Relaxed structures: amorphous SiO2/HfO2 with an oxide layer of 75% Ta and 25% C

Each slab has the added oxide between SiO2 below and HfO2 above. Learned potentials melted, quenched and relaxed it. DFT then relaxed only its middle, for up to 12 steps.

A slab (C2Hf24O115Si24Ta6), relaxed in r2SCAN:
171
Lattice="10.5 0 0 0 10.5 0 0 0 30" pbc="T T F"
O 4.976 3.59 5.319
O 7.311 4.863 5.371
O 5.118 6.359 5.379
O 6.064 8.851 5.431
O 5.819 0.955 5.52
O 8.697 2.614 5.625
O 8.28 0.032 5.652
O 0.345 1.408 5.698
O 3.318 1.573 5.798
Si 5.746 4.946 5.835
O 3.46 8.271 6.034
Si 4.845 2.131 6.071
O 9.864 5.05 6.129
Si 5.002 7.804 6.109
Si 6.719 10.214 6.056
Si 9.296 1.217 6.201
Si 8.514 4.124 6.183
Si 1.825 1.175 6.375
O 1.703 10.051 6.381
O 1.164 7.209 6.586
Si 2.095 8.552 6.861
Si 0.31 5.913 7.16
O 5.679 4.941 7.468
O 5.481 2.404 7.581
O 1.847 2.175 7.663
O 7.958 3.794 7.679
O 5.318 7.782 7.709
O 6.62 9.999 7.693
O 9.252 0.925 7.831
O 1.253 4.799 7.893
Si 6.4 3.652 8.152
O 9.771 6.56 8.186
O 2.117 8.838 8.46
Si 1.799 3.466 8.642
Si 5.643 9.071 8.642
O 8.858 8.914 8.86
O 4.357 10.012 8.96
Si 8.974 0.019 9.145
O 3.212 4.089 9.293
Si 9.224 7.409 9.459
Si 2.883 9.753 9.537
O 6.425 3.325 9.698
O 2.34 0.709 9.933
O 0.905 2.875 9.887
O 7.964 6.469 9.874
O 10.314 0.301 9.989
O 7.717 0.485 10.079
O 6.052 8.568 10.108
O 5.407 5.804 10.161
Si 0.952 1.343 10.465
Si 4.014 4.94 10.452
O 10.182 7.562 10.797
O 2.746 8.829 10.816
Si 6.849 6.022 10.949
O 3.054 6.093 11.062
Si 6.134 3.397 11.283
O 4.568 3.805 11.5
Si 7.365 0.658 11.663
Si 5.925 8.476 11.744
O 7.107 4.622 11.756
Si 3.037 7.569 11.752
O 6.448 1.966 11.924
O 0.818 1.287 12.068
O 6.855 7.195 12.077
O 6.514 9.893 12.243
Si 0.145 7.826 12.357
O 4.482 8.021 12.351
O 8.713 0.852 12.489
O 1.714 7.515 12.674
O 10.341 9.352 12.769
Si 10.212 0.464 12.96
O 9.88 6.778 13.377
O 10.353 4.072 14.292
O 4.217 0.47 14.403
O 10.401 0.977 14.451
C 4.528 1.583 14.466
O 4.851 2.692 14.523
O 6.295 8.567 14.775
Ta 10.027 5.766 14.962
C 7.234 9.037 15.262
Hf 10.423 2.553 15.655
O 8.184 9.501 15.742
O 8.375 6.197 15.83
O 0.819 6.773 15.798
O 8.376 2.469 15.935
O 1.934 1.875 15.997
O 1.964 9.245 16.137
O 3.534 6.686 16.463
O 6.195 4.457 16.608
O 10.479 4.389 16.83
Ta 1.668 0.379 17.013
Ta 2.142 7.528 17.04
O 10.38 1.06 17.237
O 5.772 1.383 17.217
Ta 7.096 2.72 17.229
Ta 7.157 5.897 17.267
O 6.118 7.611 17.4
O 8.111 4.369 18.126
O 2.918 0.506 18.413
O 0.898 6.693 18.546
O 3.126 8.484 18.547
O 8.18 1.969 18.703
Hf 10.14 4.753 18.735
O 0.691 9.709 18.727
O 8.713 6.586 18.779
Ta 4.982 7.81 18.931
O 5.949 3.026 19.039
O 6.112 5.912 19.031
Hf 4.766 1.247 19.066
O 5.416 9.722 19.146
O 0.242 2.844 19.203
O 3.407 2.949 19.16
O 3.708 6.193 19.178
O 8.603 9.699 19.175
Hf 9.91 0.931 19.275
Hf 9.964 8.147 19.403
Hf 4.711 4.493 19.688
O 1.03 4.81 20.337
Hf 2.32 9.799 20.325
Hf 1.9 2.849 20.502
Hf 7.428 2.78 20.532
Hf 2.181 6.472 20.524
O 6.241 7.881 20.489
Hf 7.122 9.79 20.535
O 1.006 0.935 20.611
O 6.203 1.096 20.611
Hf 7.496 6.143 20.576
O 8.791 4.504 20.793
O 0.962 8.121 20.75
O 3.553 0.899 20.899
O 8.734 1.108 21.013
O 8.747 7.89 21.02
O 3.541 8.112 20.992
O 3.355 4.549 21.116
O 6.212 4.498 21.061
O 2.326 2.776 22.636
O 7.577 2.772 22.636
O 2.328 6.269 22.631
O 7.575 6.274 22.631
O 2.325 9.785 22.628
O 7.574 9.784 22.627
O 4.851 2.771 22.825
O 10.101 2.774 22.835
O 4.849 6.267 22.832
O 10.098 6.271 22.828
O 4.848 9.77 22.828
O 10.099 9.775 22.825
Hf 3.732 1.021 23.117
Hf 8.982 1.024 23.12
Hf 3.733 4.517 23.122
Hf 8.985 4.521 23.123
Hf 3.738 8.019 23.118
Hf 8.986 8.024 23.115
Hf 1.069 2.772 24.222
Hf 6.316 2.768 24.218
Hf 1.071 6.271 24.214
Hf 6.321 6.268 24.216
Hf 1.07 9.776 24.212
Hf 6.321 9.773 24.214
O 2.359 1.024 24.59
O 5.165 1.021 24.643
O 7.608 1.02 24.592
O 10.417 1.021 24.646
O 2.361 4.523 24.595
O 5.168 4.516 24.647
O 7.608 4.523 24.591
O 10.42 4.525 24.649
O 2.362 8.025 24.584
O 5.174 8.019 24.643
O 7.613 8.025 24.584
O 10.424 8.024 24.637

A slab (C2Hf24O115Si24Ta6), relaxed in r2SCAN:
171
Lattice="10.5 0 0 0 10.5 0 0 0 31" pbc="T T F"
O 4.485 0.013 5.355
O 4.401 7.62 5.418
O 4.502 2.638 5.902
O 2.312 8.982 5.995
Si 3.951 9.093 5.954
O 3.802 5.15 6.097
Si 5.057 1.201 6.352
O 6.688 1.162 6.517
O 2.048 3.235 6.729
Si 3.596 3.694 6.746
Si 4.222 6.594 6.698
O 0.42 6.954 7.132
Si 1.615 8.083 7.204
O 8.996 0.065 7.404
O 10.227 4.294 7.355
O 5.656 6.439 7.441
O 4.698 9.013 7.418
O 8.428 6.353 7.63
O 2.917 7.122 7.613
Si 7.608 0.792 7.833
Si 0.862 3.185 7.83
O 4.47 0.941 7.869
Si 9.959 5.845 7.871
O 0.477 1.61 8.012
O 0.916 9.347 8.005
Si 10.395 0.1 8.266
O 4.059 3.789 8.293
Si 6.963 6.134 8.333
O 6.933 4.547 8.623
Si 5.059 10.08 8.566
O 8.03 2.126 8.704
O 6.671 10.283 8.732
O 1.39 3.783 9.256
Si 7.064 3.192 9.467
O 10.399 5.862 9.464
O 5.708 2.344 9.613
Si 4.238 3.003 9.683
O 6.966 6.924 9.734
O 9.946 0.105 9.825
O 3.152 1.831 9.911
O 4.314 9.552 9.866
Si 0.612 4.701 10.39
O 7.439 3.643 10.955
O 4.293 3.916 11.029
Si 10.145 0.825 11.246
O 9.902 4.029 11.209
Si 2.456 1.406 11.3
O 0.912 1.83 11.254
Si 7.209 7.327 11.253
O 6.173 8.627 11.358
Si 3.777 9.402 11.363
O 2.465 10.308 11.46
O 1.655 5.074 11.582
O 8.668 7.892 11.616
O 8.89 1.7 11.868
Si 8.659 3.338 11.946
O 3.248 7.968 11.859
O 0.61 7.591 12.248
C 6.126 9.529 12.309
O 6.712 6.319 12.393
O 4.95 10.088 12.383
O 10.261 10.232 12.377
O 3.334 1.975 12.503
Si 4.246 3.319 12.561
Si 9.637 7.644 12.914
Si 2.059 7.788 12.958
O 7.087 9.816 13.008
O 5.675 3.011 13.209
Si 1.906 4.929 13.216
O 8.364 3.742 13.471
O 3.361 4.298 13.463
O 9.007 6.3 13.603
O 2.184 6.421 13.83
Hf 9.05 0.035 13.903
O 0.662 4.273 13.995
O 5.111 7.755 13.986
O 9.616 8.654 14.19
O 2.01 8.823 14.193
Ta 6.475 6.76 14.271
O 7.604 1.291 14.57
Ta 6.764 2.857 14.813
Hf 9.564 4.959 14.96
O 5.755 5.092 14.982
O 10.226 0.952 15.144
O 7.412 8.168 15.415
O 2.501 1.297 15.817
O 0.118 6.466 15.785
Ta 1.315 7.905 15.77
O 8.087 3.79 15.946
O 5.489 2.139 15.964
O 7.889 6.192 16.221
Si 4.953 5.438 16.397
C 7.914 7.502 16.414
O 4.213 9.51 16.49
O 3.555 4.733 16.566
Ta 0.849 1.012 16.666
O 5.165 7.015 16.663
O 0.797 9.407 16.735
Hf 4.127 0.955 16.886
O 2.576 7.324 16.922
O 0.613 2.696 17.448
O 8.328 8.023 17.441
O 5.744 4.688 17.649
Ta 4.202 8.282 17.942
Hf 7.78 4.555 17.964
O 9.736 4.735 18.108
O 9.989 0.433 18.186
O 2.11 0.563 18.257
O 3.989 2.293 18.459
O 7.785 2.674 18.475
Hf 3.862 4.269 18.564
O 1.927 4.727 18.596
O 0.05 7.704 18.846
O 4.74 10.314 18.756
O 2.592 8.647 19.012
Ta 0.415 3.674 19.138
O 3.812 6.396 19.076
Hf 0.766 9.649 19.142
O 7.7 9.689 19.243
O 5.559 8.043 19.32
Hf 8.452 1.114 19.405
O 7.526 6.015 19.403
Hf 1.737 6.694 19.45
Hf 8.589 7.794 19.647
Hf 3.36 0.863 19.881
O 9.932 2.284 20.289
O 0.343 5.156 20.391
O 1.928 2.887 20.538
O 4.532 4.504 20.529
Hf 6.12 9.695 20.508
O 6.794 1.228 20.588
O 9.819 9.512 20.571
Hf 5.501 6.378 20.683
O 1.675 0.227 20.947
O 1.532 7.487 21.178
O 4.317 1.96 21.261
O 7.051 7.972 21.252
O 4.213 9.963 21.295
O 9.441 7.059 21.491
Hf 0.621 1.868 22.016
Hf 3.366 3.636 22.037
O 4.262 7.04 22.001
Hf 5.971 1.804 22.432
Hf 0.232 5.49 22.384
O 6.588 5.631 22.354
Hf 0.127 8.753 22.361
O 6.787 10.279 22.523
O 2.243 5.149 22.667
Hf 3.146 0.058 22.902
O 10.336 3.483 22.949
O 10.294 0.315 23.045
Hf 8.008 7.101 22.984
O 2.394 1.986 23.075
O 7.816 2.19 23.24
O 5.028 3.61 23.177
O 1.86 9.113 23.206
O 0.774 7.024 23.454
Hf 2.865 7.182 23.457
O 8.95 8.781 23.601
O 4.862 0.801 23.726
O 9.072 5.523 23.69
Hf 5.902 9.366 24.14
Hf 8.584 0.439 24.16
Hf 5.669 5.324 24.199
O 3.982 8.915 24.158
O 6.467 7.394 24.31
Hf 8.708 3.566 24.375
O 3.915 6.055 24.702
O 7.054 4.325 25.174
O 9.306 1.91 25.279
O 7.142 10.247 25.33

A slab (C2Hf24O115Si24Ta6), relaxed in r2SCAN:
171
Lattice="10.5 0 0 0 10.5 0 0 0 30" pbc="T T F"
O 0.985 2.749 5.332
O 1.237 5.369 5.459
O 4.037 5.784 5.53
O 2.121 0.061 5.706
O 10.129 0.573 5.707
O 2.299 7.861 5.684
O 9.185 4.072 5.915
Si 1.067 1.28 6.041
Si 0.334 4.105 6.029
O 6.572 4.59 6.018
Si 2.515 6.272 6.007
O 8.583 8.67 6.011
O 7.373 2.01 6.094
O 6.233 7.219 6.078
Si 5.492 5.781 6.344
Si 7.741 3.559 6.545
Si 1.964 9.177 6.581
Si 9.562 9.841 6.619
O 6.373 9.893 6.551
Si 7.108 8.425 6.71
Si 7.122 0.737 7.109
O 0.416 9.106 7.131
O 8.574 0.166 7.636
O 1.441 1.63 7.61
O 0.587 4.054 7.63
O 2.531 6.176 7.624
O 5.068 5.57 7.904
O 2.905 9.26 7.907
O 7.752 3.458 8.201
O 3.155 3.699 8.175
Si 1.657 3.068 8.346
O 9.857 6.628 8.318
O 7.347 8.009 8.27
O 6.284 1.317 8.366
Si 3.575 5.255 8.459
O 4.73 8.02 8.922
C 9.834 5.923 9.241
Si 6.959 2.52 9.286
Si 3.406 8.858 9.338
Si 6.26 7.952 9.473
O 1.16 2.936 9.854
O 5.684 3.199 10.034
O 3.756 5.462 10.076
O 2.132 8.174 10.084
O 9.806 5.227 10.169
O 6.182 6.623 10.392
O 6.502 9.219 10.446
O 8.015 2.098 10.467
O 3.934 9.91 10.451
O 3.337 2.527 11.065
Si 4.79 6.192 11.137
Si 4.903 2.415 11.248
Si 5.331 9.929 11.312
O 5.619 0.984 11.392
Ta 1.504 2.75 11.702
Si 2.309 7.868 11.665
O 3.841 7.336 11.787
Si 8.488 2.76 11.886
O 10.091 2.791 11.936
O 7.665 4.183 12.006
O 1.257 6.721 12.042
O 5.373 5.518 12.487
O 1.793 1.17 12.664
O 5.289 3.036 12.677
O 1.763 4.292 12.727
O 2.054 9.084 12.686
O 5.25 9.23 12.771
Si 6.289 4.266 12.886
O 8.051 2.058 13.33
Si 1.254 5.727 13.301
Si 2.132 10.404 13.611
O 10.307 5.735 13.967
O 3.557 10.46 14.371
O 6.722 4.096 14.455
O 2.286 6.213 14.473
Si 7.928 2.961 14.687
Ta 5.072 9.178 14.682
O 0.927 10.468 14.695
O 3.292 3.33 14.835
O 6.702 10.113 14.756
O 9.258 3.791 14.985
O 5.663 7.437 15.237
C 3.864 2.734 15.645
Ta 9.703 5.508 15.777
O 3.213 8.302 15.855
O 7.675 2.088 16.038
O 7.91 6.115 15.969
O 10.341 7.365 16.002
Si 0.554 0.522 16.155
Ta 2.47 6.529 16.326
O 0.822 2.062 16.468
O 4.419 2.139 16.475
O 9.562 10.432 16.514
Hf 7.298 0.079 16.551
O 1.054 5.049 16.633
O 4.112 5.749 16.595
Ta 6.114 6.075 16.611
O 5.117 9.867 16.626
O 6.332 4.298 17.213
O 1.434 10.108 17.235
O 7.871 8.776 17.255
O 9.301 4.386 17.508
Hf 10.245 8.584 17.505
Ta 3.417 9.411 17.562
O 1.632 7.625 17.833
Hf 0.586 3.389 17.942
Hf 7.74 3.172 18.083
O 6.818 1.263 18.269
O 6.321 6.688 18.41
O 4.055 8.009 18.467
O 9.545 2.108 18.633
O 4.081 0.338 18.729
O 9.412 7.023 18.668
O 2.25 2.627 19.05
O 2.571 5.534 19.015
Hf 7.665 8.182 19.136
O 9.325 9.542 19.332
O 7.657 4.409 19.734
O 2.159 9.4 19.662
Hf 2.528 7.398 19.82
O 0.402 4.253 19.89
O 6.348 9.37 19.924
Hf 5.855 0.702 19.979
Hf 2.539 0.779 20.087
Hf 9.406 0.804 20.156
O 4.612 4.118 20.219
Hf 5.922 5.534 20.229
Hf 9.56 5.68 20.157
Hf 2.638 4.165 20.319
O 7.64 1.538 20.712
O 4.286 6.837 20.748
O 7.712 6.823 20.724
O 0.702 6.865 20.726
O 0.705 1.397 20.75
O 4.202 1.585 20.82
O 2.462 0.32 22.345
O 5.971 0.323 22.343
O 9.472 0.323 22.339
O 2.459 5.572 22.347
O 5.969 5.577 22.343
O 9.466 5.576 22.349
O 2.464 2.844 22.545
O 5.967 2.848 22.535
O 9.465 2.85 22.537
O 2.474 8.097 22.542
O 5.974 8.1 22.534
O 9.477 8.098 22.542
Hf 0.713 1.73 22.828
Hf 4.217 1.732 22.831
Hf 7.718 1.732 22.824
Hf 0.723 6.981 22.835
Hf 4.223 6.983 22.829
Hf 7.723 6.983 22.829
Hf 2.465 4.315 23.93
Hf 5.968 4.317 23.924
Hf 9.466 4.316 23.93
Hf 2.475 9.566 23.931
Hf 5.976 9.565 23.925
Hf 9.476 9.569 23.926
O 0.718 0.355 24.3
O 4.22 0.357 24.299
O 7.727 0.357 24.294
O 0.717 5.605 24.307
O 4.216 5.607 24.297
O 7.714 5.609 24.302
O 0.711 3.164 24.357
O 4.219 3.168 24.355
O 7.715 3.166 24.353
O 0.728 8.413 24.363
O 4.229 8.416 24.357
O 7.723 8.416 24.355

A slab (C2Hf24O115Si24Ta6), relaxed in r2SCAN:
171
Lattice="10.5 0 0 0 10.5 0 0 0 30" pbc="T T F"
O 5.09 1.649 5.317
O 2.459 2.173 5.333
O 3.092 10.142 5.3
O 7.808 2.2 5.582
O 2.63 7.328 5.607
Si 3.602 1.123 5.802
O 6.095 4.151 5.844
O 10.441 2.784 5.897
Si 6.279 2.517 6.034
O 2.141 4.635 5.99
O 9.418 0.23 6.06
O 0.182 6.115 6.052
Si 3.26 8.761 6.15
Si 1.507 3.139 6.229
Si 9.194 1.832 6.359
Si 1.749 6.162 6.383
O 4.846 8.746 6.373
O 8.343 5.433 6.489
O 9.32 8.074 6.617
Si 6.777 5.261 6.834
O 6.265 6.781 6.789
O 7.219 9.412 6.912
Si 9.443 6.507 6.988
Si 8.832 9.543 7.013
Si 6.088 8.315 7.279
O 3.617 1.126 7.433
O 6.202 2.205 7.633
O 2.619 8.9 7.628
O 1.699 2.822 7.824
O 8.988 1.961 7.983
O 1.749 6.509 7.99
O 6.53 4.688 8.334
Si 3.077 2.262 8.46
O 9.324 9.931 8.512
O 4.138 3.494 8.56
O 9.465 6.393 8.62
Si 5.746 3.326 8.711
Si 2.61 7.685 8.702
O 5.972 8.357 8.912
O 3.969 6.852 9.016
Si 9.297 0.903 9.202
O 3.061 1.473 9.839
O 0.22 1.248 9.919
Si 5.193 7.37 9.94
O 2.04 8.326 10.045
O 0.411 4.875 10.076
O 6.146 2.877 10.197
Si 9.795 6.086 10.154
O 8.233 0.821 10.449
O 6.271 6.299 10.441
O 2.338 4.025 10.791
O 10.297 7.446 10.821
C 1.31 4.596 11.024
O 8.578 5.615 11.119
Si 1.024 8.358 11.296
Si 3.267 1.213 11.388
O 4.63 7.929 11.358
Si 0.512 0.959 11.5
Si 7.352 6.547 11.618
O 3.524 10.138 11.565
O 0.525 9.842 11.673
Si 5.87 2.708 11.763
O 7.827 8.075 11.896
Si 8.349 1.083 12.066
O 1.871 1.563 12.108
O 4.551 1.854 12.067
O 0.926 5.02 12.225
O 9.829 1.684 12.331
Si 4.476 9.162 12.374
O 7.158 2.07 12.482
O 5.52 4.084 12.482
O 1.673 7.648 12.593
O 5.942 9.634 12.827
O 6.646 6.3 13.047
O 8.362 10.297 13.054
Si 7.407 9.005 13.173
O 3.571 5.748 13.373
Ta 1.686 6.049 13.681
O 3.762 9.01 13.848
Ta 5.354 5.249 13.912
O 7.485 8.344 14.668
O 1.742 4.356 14.782
O 0.228 6.654 14.848
O 6.704 4.494 15.042
O 2.606 7.013 15.281
O 5.174 6.886 15.386
O 4.417 4.104 15.492
Ta 3.958 8.4 15.58
O 0.028 9.426 15.66
O 9.238 0.843 15.816
C 9.86 10.383 15.753
Ta 2.691 4.16 16.343
Hf 1.034 7.47 16.444
O 5.464 9.168 16.413
Ta 6.876 7.792 16.47
Ta 6.026 4.312 16.825
O 2.518 8.975 16.792
O 6.891 2.663 16.936
O 2.316 2.493 16.99
O 7.041 5.976 16.988
O 1.689 5.666 17.148
O 8.361 8.612 17.286
O 4.07 4.654 17.894
O 0.924 7.659 18.595
O 6.245 7.934 18.554
O 1.052 0.466 18.729
O 3.57 0.488 18.761
O 6.273 0.544 18.787
O 8.784 0.601 18.775
O 6.536 4.111 18.814
O 3.573 7.552 18.779
Hf 7.467 2.218 18.86
Hf 2.314 2.102 18.994
Hf 2.491 9.304 19.046
Hf 7.575 9.449 19.022
O 1.458 4.022 19.062
Hf 2.504 5.864 19.074
O 9.181 2.714 19.897
O 9.368 5.814 19.92
Hf 10.251 0.538 20.205
O 3.949 2.523 20.165
Hf 5.15 7.537 20.232
Hf 4.954 0.591 20.294
Hf 5.274 4.197 20.336
Hf 10.402 4.178 20.323
Hf 10.311 7.49 20.317
O 9.143 9.119 20.267
O 3.944 5.695 20.437
O 3.928 9.288 20.528
O 1.11 2.152 20.743
O 6.461 2.292 20.725
O 1.176 9.318 20.707
O 6.389 5.906 20.832
O 1.289 5.979 20.763
O 6.442 9.317 20.769
O 0.028 0.584 22.399
O 5.277 0.579 22.411
O 0.023 4.079 22.399
O 5.273 4.074 22.413
O 0.025 7.581 22.401
O 5.274 7.57 22.412
O 2.557 0.578 22.595
O 7.806 0.577 22.605
O 2.553 4.083 22.597
O 7.8 4.074 22.613
O 2.555 7.581 22.597
O 7.803 7.576 22.608
Hf 1.44 2.33 22.878
Hf 6.689 2.324 22.899
Hf 1.439 5.831 22.881
Hf 6.689 5.825 22.899
Hf 1.44 9.331 22.881
Hf 6.692 9.326 22.895
Hf 4.023 0.577 23.992
Hf 9.281 0.578 23.99
Hf 4.022 4.078 23.993
Hf 9.28 4.075 23.991
Hf 4.022 7.577 23.993
Hf 9.279 7.577 23.991
O 0.076 2.33 24.357
O 2.876 2.329 24.408
O 5.319 2.324 24.372
O 8.133 2.324 24.424
O 0.075 5.828 24.358
O 2.876 5.831 24.412
O 5.319 5.822 24.372
O 8.134 5.828 24.421
O 0.074 9.332 24.356
O 2.876 9.329 24.415
O 5.318 9.326 24.362
O 8.133 9.328 24.421

A slab (C2Hf24O115Si24Ta6), relaxed in r2SCAN:
171
Lattice="10.5 0 0 0 10.5 0 0 0 30" pbc="T T F"
O 4.387 8.602 5.359
O 2.157 7.042 5.499
O 7.006 9.18 5.524
O 1.742 9.541 5.577
O 4.971 0.527 5.769
O 9.665 8.575 5.786
Si 2.89 8.423 5.934
Si 5.517 9.542 6.076
O 5.868 2.868 6.213
O 2.182 4.626 6.238
O 10.315 5.756 6.179
O 10.125 0.453 6.306
O 7.888 6.806 6.282
O 8.047 4.34 6.383
Si 8.16 8.385 6.358
Si 0.329 9.527 6.396
O 3.144 2.26 6.522
Si 1.388 6 6.476
Si 4.702 1.822 6.68
O 0.4 2.81 6.697
Si 8.85 5.644 6.847
Si 1.938 3.24 7.001
Si 7.188 3.207 7.105
Si 9.874 1.693 7.278
O 8.286 2.009 7.261
O 3.113 8.473 7.551
O 5.635 9.435 7.689
O 0.643 9.047 7.934
O 1.496 6.551 8.008
O 8.072 8.752 7.952
O 4.987 1.571 8.273
O 8.966 5.626 8.471
Si 1.843 8.073 8.475
O 1.97 3.516 8.586
O 6.578 3.609 8.575
O 10.328 1.296 8.763
Si 6.776 9.222 8.816
Si 5.499 2.637 9.406
O 6.117 8.108 9.816
O 7.313 10.412 9.778
O 9.822 3.596 9.921
O 4.181 3.391 9.983
Si 9.221 5.099 9.956
O 2.063 8.284 10.046
Si 0.068 2.161 10.105
Si 2.574 3.483 10.071
O 1.615 2.288 10.648
O 6.077 1.878 10.719
O 10.342 6.004 10.706
O 7.817 5.198 10.77
O 2.242 4.827 10.889
Si 6.753 0.481 11.207
O 9.776 1.342 11.199
Si 5.644 8.209 11.367
O 4.08 7.908 11.645
Si 2.484 8.176 11.611
Si 1.068 5.593 11.687
O 5.838 9.769 11.807
Si 7.26 5.648 12.224
O 6.556 7.122 12.183
O 1.727 6.924 12.295
O 7.717 0.792 12.475
O 1.98 9.452 12.494
O 9.134 8.531 12.644
Si 9.189 1.446 12.676
O 6.187 4.581 12.814
O 0.511 4.663 12.892
O 8.995 2.972 13.192
O 8.565 5.603 13.212
O 10.232 0.635 13.578
O 2.46 1.543 13.59
O 4.241 2.854 13.571
Si 9.59 4.409 13.622
C 8.541 8.559 13.639
Ta 1.421 10.329 14.088
C 3.383 2.162 14.213
Ta 5.551 4.147 14.581
O 7.934 8.588 14.631
O 0.45 9.074 15.083
O 3.04 9.853 15.09
O 9.8 4.422 15.223
O 4.059 4.951 15.296
O 6.689 5.598 15.289
O 3.462 2.094 15.494
O 6.202 2.794 15.642
O 0.864 1.282 15.912
O 8.529 1.299 16.142
O 9.437 6.809 16.479
O 5.475 10.274 16.512
O 1.651 4.131 16.643
O 4.052 7.421 16.563
Ta 3.834 9.274 16.72
Si 9.98 1.381 16.792
O 1.33 6.549 16.831
Ta 10.41 5.089 16.891
Ta 7.471 6.269 16.855
Hf 6.717 1.298 16.95
Hf 3.181 5.572 16.957
Hf 0.312 8.422 16.958
Hf 2.291 2.181 17.155
O 2.026 9.159 17.361
O 10.213 2.838 17.623
O 10.11 0.022 17.739
O 7.267 7.964 17.652
O 3.716 3.473 17.848
O 8.612 4.981 17.823
O 3.524 0.597 17.984
O 6.27 5.522 18.075
O 7.295 10.441 18.544
O 6.917 2.435 18.625
O 0.412 5.201 18.897
O 4.096 8.788 18.94
O 3.61 5.71 18.963
O 1.41 1.676 19.099
O 0.107 8.408 19.065
Hf 7.275 8.555 19.55
Hf 0.158 3.248 19.689
Hf 0.198 10.446 19.698
Ta 3.862 0.089 19.8
Hf 3.901 3.687 19.775
Hf 7.305 5.339 19.823
Hf 7.442 1.176 20.03
O 9.417 1.636 20.028
O 4.59 1.822 20.012
O 8.578 6.974 19.992
Hf 0.187 6.73 20.163
O 5.98 7.117 20.204
Hf 3.917 7.189 20.169
O 2.006 3.896 20.508
O 8.993 4.274 20.499
O 5.625 4.372 20.524
O 8.835 9.711 20.487
O 5.672 9.907 20.492
O 2.126 9.996 20.452
O 2.005 7.24 20.655
O 0.298 0.463 22.101
O 3.797 0.457 22.101
O 7.292 0.461 22.104
O 0.29 5.711 22.105
O 3.79 5.712 22.106
O 7.292 5.709 22.105
O 0.291 3.186 22.298
O 3.793 3.184 22.292
O 7.289 3.183 22.296
O 0.287 8.435 22.299
O 3.791 8.432 22.302
O 7.295 8.431 22.293
Hf 2.042 4.301 22.585
Hf 5.54 4.303 22.587
Hf 9.039 4.301 22.587
Hf 2.04 9.549 22.584
Hf 5.544 9.549 22.585
Hf 9.041 9.551 22.584
Hf 0.293 1.714 23.685
Hf 3.794 1.713 23.683
Hf 7.29 1.716 23.687
Hf 0.286 6.963 23.69
Hf 3.788 6.963 23.692
Hf 7.291 6.965 23.689
O 2.046 0.418 24.056
O 5.545 0.42 24.058
O 9.045 0.424 24.052
O 2.045 2.859 24.108
O 5.539 2.864 24.115
O 9.039 2.864 24.114
O 2.039 5.667 24.061
O 5.538 5.671 24.062
O 9.039 5.671 24.06
O 2.035 8.11 24.114
O 5.544 8.112 24.112
O 9.037 8.115 24.119
